Relaxed surfaces of MoC2Zr4N2Ru (Pmma)

Miller indices refer to the conventional cell with roughly a = 4.6 Å, b = 4.6 Å, c = 12.3 Å. A slab's termination, or an adsorbate's site, needn't be the most stable one. Unless it was free, the lattice is the bulk crystal's, which may come from another functional.

A (001) slab (4 C, 2 Mo, 4 N, 2 Ru and 8 Zr atoms), relaxed in r2SCAN:
20
Lattice="4.6041 0 0 0 4.6131 0 0 0 25.0558" pbc="T T F"
N 0 1.153 7.524
N 2.302 3.46 7.518
Zr 2.302 1.153 7.643
Zr 0 3.46 7.646
C 2.302 1.153 9.747
C 0 3.46 9.771
Zr 0 1.153 9.874
Zr 2.302 3.46 9.891
Ru 2.302 1.153 11.792
Mo 0 3.46 11.896
Mo 0 1.153 13.16
Ru 2.302 3.46 13.264
Zr 2.302 1.153 15.164
Zr 0 3.46 15.182
C 0 1.153 15.285
C 2.302 3.46 15.309
Zr 0 1.153 17.41
Zr 2.302 3.46 17.412
N 2.302 1.153 17.538
N 0 3.46 17.532
